Relaxed structures: R-3 NiTiO3(10-11) on I41/amd NbBO4(110)

1 cell of NiTiO3(10-11) on 2 of NbBO4(110), with [1-210] along [1-1-1]; the film is strained by +4.7% and −4.0% in the plane and +0.3% along its normal. The learned potential PET-MAD placed the film on the substrate, for up to three pairs of terminations. DFT then relaxed up to 6 Å on each side of the interface, with the rest of the substrate held and the rest of the film rigid, and the same atoms of each slab alone.

The interface (16 B, 16 Nb, 20 Ni, 124 O and 20 Ti atoms), relaxed in r2SCAN+rVV10:
196
Lattice="5.1801 0 0 0.6216 9.3035 0 0 0 51.84" pbc="T T F"
O 3.9 1.044 6.601
O 4.199 3.604 6.591
O 1.621 5.696 6.601
O 1.92 8.256 6.591
B 4.041 2.324 7.345
B 1.762 6.976 7.345
Nb 2.589 0.001 7.569
Nb 5.49 4.652 7.569
O 2.803 2.059 8.208
O 5.266 2.601 8.224
O 0.524 6.711 8.208
O 2.986 7.253 8.224
O 1.191 0.373 8.925
O 1.706 4.284 8.932
O 4.091 5.024 8.925
O 4.607 8.935 8.932
B 5.18 0.001 9.717
Nb 1.45 2.327 9.683
B 2.9 4.652 9.717
Nb 4.351 6.979 9.683
O 5.029 1.22 10.49
O 3.057 3.431 10.485
O 2.75 5.872 10.49
O 0.777 8.082 10.485
O 2.434 1.226 11.101
O 0.468 3.427 11.102
O 5.335 5.878 11.101
O 3.369 8.079 11.102
B 2.59 0 11.886
Nb 4.04 2.326 11.886
B 0.311 4.652 11.886
Nb 1.761 6.978 11.886
O 3.764 0.398 12.672
O 4.317 4.254 12.672
O 1.485 5.049 12.672
O 2.038 8.906 12.672
O 0.277 1.928 13.299
O 2.624 2.723 13.299
O 3.178 6.58 13.299
O 5.525 7.375 13.299
Nb 0 0 14.084
B 1.45 2.326 14.084
Nb 2.901 4.652 14.084
B 4.351 6.978 14.084
O 1.61 1.097 14.87
O 1.291 3.555 14.87
O 4.511 5.749 14.87
O 4.192 8.207 14.87
O 4.2 1.097 15.496
O 3.881 3.555 15.496
O 1.921 5.749 15.496
O 1.602 8.207 15.496
Nb 2.59 0 16.282
B 4.04 2.326 16.282
Nb 0.311 4.652 16.282
B 1.761 6.978 16.282
O 2.867 1.928 17.068
O 5.214 2.723 17.068
O 0.587 6.58 17.068
O 2.935 7.375 17.068
O 1.174 0.398 17.694
O 1.727 4.254 17.694
O 4.075 5.049 17.694
O 4.628 8.906 17.694
B 0 0 18.48
Nb 1.45 2.326 18.48
B 2.901 4.652 18.48
Nb 4.351 6.978 18.48
O 5.022 1.226 19.264
O 3.06 3.423 19.263
O 2.743 5.877 19.264
O 0.781 8.075 19.263
O 2.425 1.24 19.919
O 0.475 3.437 19.885
O 5.326 5.892 19.919
O 3.376 8.088 19.885
B 2.563 0.001 20.681
Nb 4.061 2.336 20.681
B 5.463 4.652 20.681
Nb 1.782 6.988 20.681
O 3.766 0.385 21.469
O 4.308 4.234 21.455
O 1.487 5.037 21.469
O 2.029 8.885 21.455
O 0.312 1.911 22.075
O 3.212 6.563 22.076
O 2.752 2.651 22.188
O 5.653 7.303 22.188
Nb 5.094 0.017 22.868
B 1.504 2.214 22.914
Nb 2.815 4.668 22.868
B 4.405 6.866 22.914
O 1.57 0.937 23.646
O 1.386 3.457 23.632
O 4.471 5.589 23.646
O 4.287 8.108 23.633
O 4.357 0.929 24.55
O 2.078 5.58 24.55
Ni 0.405 4.543 24.907
Ni 3.306 9.195 24.907
O 0.613 2.915 25.98
O 3.513 7.567 25.98
Ti 4.329 1.738 26.292
Ti 2.05 6.39 26.292
O 2.555 0.91 26.595
O 5.456 5.561 26.595
O 3.41 3.281 26.93
O 1.131 7.933 26.93
Ti 1.758 2.533 27.372
Ti 4.659 7.184 27.372
O 5.235 1.182 27.765
O 2.956 5.834 27.765
Ni 4.462 4.546 28.191
Ni 2.183 9.198 28.191
O 1.061 3.724 28.644
O 3.962 8.376 28.644
O 2.397 1.575 29.094
O 5.298 6.227 29.094
Ni 4.194 0.75 29.474
Ni 1.915 5.402 29.474
O 3.406 4.099 29.926
O 1.127 8.751 29.926
Ti 1.707 2.762 30.358
Ti 4.608 7.414 30.358
O 5.151 2.111 30.703
O 2.872 6.763 30.703
O 0.954 4.454 31.119
O 3.854 9.106 31.119
Ti 4.389 3.809 31.484
Ti 2.11 8.461 31.484
O 2.732 2.49 31.9
O 5.633 7.141 31.9
Ni 4.186 1.048 32.382
Ni 1.907 5.699 32.382
O 0.801 0.3 32.761
O 3.702 4.952 32.761
O 5.079 2.892 33.217
O 2.8 7.544 33.217
Ni 1.694 2.144 33.594
Ni 4.595 6.795 33.594
O 3.148 0.703 34.08
O 0.869 5.355 34.08
Ti 4.395 4.036 34.494
Ti 2.116 8.688 34.494
O 2.646 3.394 34.858
O 5.547 8.046 34.858
O 0.728 1.085 35.273
O 3.629 5.737 35.273
Ti 4.164 0.44 35.638
Ti 1.885 5.092 35.638
O 5.408 3.773 36.054
O 3.128 8.425 36.054
Ni 1.682 2.331 36.537
Ni 4.583 6.983 36.537
O 3.477 1.584 36.916
O 1.198 6.235 36.916
O 2.575 4.176 37.372
O 5.476 8.827 37.372
Ni 4.37 3.427 37.749
Ni 2.091 8.079 37.749
O 0.644 1.986 38.235
O 3.545 6.638 38.235
Ti 4.17 0.668 38.648
Ti 1.891 5.319 38.648
O 2.421 0.026 39.012
O 5.322 4.678 39.012
O 3.404 2.369 39.428
O 1.125 7.02 39.428
Ti 1.659 1.724 39.792
Ti 4.56 6.375 39.792
O 5.178 0.376 40.176
O 2.898 5.028 40.177
Ni 4.368 3.656 40.695
Ni 2.089 8.308 40.695
O 0.99 2.864 41.079
O 3.89 7.516 41.079
O 2.292 0.74 41.537
O 5.193 5.392 41.537
Ni 1.831 4.636 41.849
Ni 4.732 9.288 41.849
O 3.273 3.279 42.379
O 0.994 7.931 42.379
Ti 1.679 1.889 42.877
Ti 4.58 6.542 42.877
O 5.169 1.192 43.291
O 2.89 5.845 43.291
O 0.872 3.54 43.638
O 3.773 8.193 43.638
Ti 4.229 2.969 43.897
Ti 1.95 7.621 43.896
O 2.849 1.539 44.264
O 0.569 6.191 44.263
Ni 4.206 0.105 44.699
Ni 1.927 4.757 44.699
O 3.608 3.923 45.217
O 1.329 8.576 45.216

The strained slab of R-3 NiTiO3(10-11) alone (20 Ni, 60 O and 20 Ti atoms), relaxed in r2SCAN+rVV10:
100
Lattice="5.1801 0 0 0.6216 9.3035 0 0 0 33.6" pbc="T T F"
O 5.019 0.471 6.721
O 2.74 5.123 6.721
Ni 4.331 4.294 7.263
Ni 2.051 8.946 7.263
O 0.539 2.919 7.631
O 3.439 7.57 7.63
Ti 4.37 1.479 7.991
Ti 2.091 6.131 7.991
O 2.518 0.905 8.236
O 5.419 5.557 8.236
O 3.42 3.257 8.672
O 1.14 7.909 8.672
Ti 1.708 2.566 9.011
Ti 4.609 7.217 9.011
O 0.106 1.181 9.543
O 3.007 5.832 9.543
Ni 4.468 4.541 10.011
Ni 2.189 9.193 10.011
O 1.071 3.72 10.35
O 3.971 8.371 10.35
O 2.426 1.58 10.796
O 5.326 6.232 10.796
Ni 4.202 0.745 11.213
Ni 1.923 5.397 11.213
O 3.408 4.083 11.674
O 1.129 8.735 11.674
Ti 1.734 2.736 12.074
Ti 4.635 7.388 12.074
O 5.17 2.083 12.437
O 2.891 6.735 12.437
O 0.973 4.426 12.853
O 3.874 9.078 12.853
Ti 4.409 3.781 13.217
Ti 2.129 8.432 13.217
O 2.751 2.461 13.633
O 5.652 7.113 13.633
Ni 4.206 1.02 14.116
Ni 1.927 5.671 14.116
O 0.821 0.272 14.495
O 3.722 4.924 14.495
O 5.099 2.864 14.951
O 2.82 7.516 14.951
Ni 1.714 2.115 15.328
Ni 4.615 6.767 15.328
O 3.168 0.675 15.814
O 0.889 5.327 15.814
Ti 4.415 4.008 16.228
Ti 2.136 8.66 16.228
O 2.666 3.366 16.591
O 5.567 8.018 16.591
O 0.748 1.057 17.007
O 3.649 5.709 17.007
Ti 4.184 0.412 17.372
Ti 1.904 5.064 17.372
O 5.427 3.745 17.788
O 3.148 8.396 17.788
Ni 1.702 2.303 18.27
Ni 4.603 6.954 18.27
O 3.497 1.555 18.65
O 1.218 6.207 18.65
O 2.595 4.147 19.105
O 5.496 8.799 19.105
Ni 4.39 3.399 19.483
Ni 2.111 8.05 19.483
O 0.664 1.958 19.968
O 3.565 6.61 19.968
Ti 4.19 0.639 20.382
Ti 1.911 5.291 20.382
O 5.342 4.649 20.746
O 3.063 9.301 20.746
O 3.424 2.341 21.162
O 1.145 6.992 21.161
Ti 1.679 1.695 21.526
Ti 4.58 6.347 21.526
O 5.197 0.348 21.91
O 2.918 5 21.91
Ni 4.388 3.628 22.429
Ni 2.108 8.28 22.429
O 1.009 2.836 22.813
O 3.91 7.488 22.813
O 2.312 0.712 23.271
O 5.212 5.363 23.271
Ni 1.851 4.608 23.583
Ni 4.751 9.26 23.583
O 3.293 3.251 24.113
O 1.014 7.903 24.112
Ti 1.699 1.861 24.611
Ti 4.6 6.513 24.611
O 5.189 1.164 25.025
O 2.909 5.817 25.024
O 0.891 3.512 25.372
O 3.793 8.165 25.372
Ti 4.249 2.94 25.63
Ti 1.97 7.592 25.63
O 2.868 1.511 25.997
O 0.589 6.163 25.997
Ni 4.226 0.077 26.433
Ni 1.947 4.729 26.433
O 1.349 8.548 26.95
O 3.628 3.895 26.951
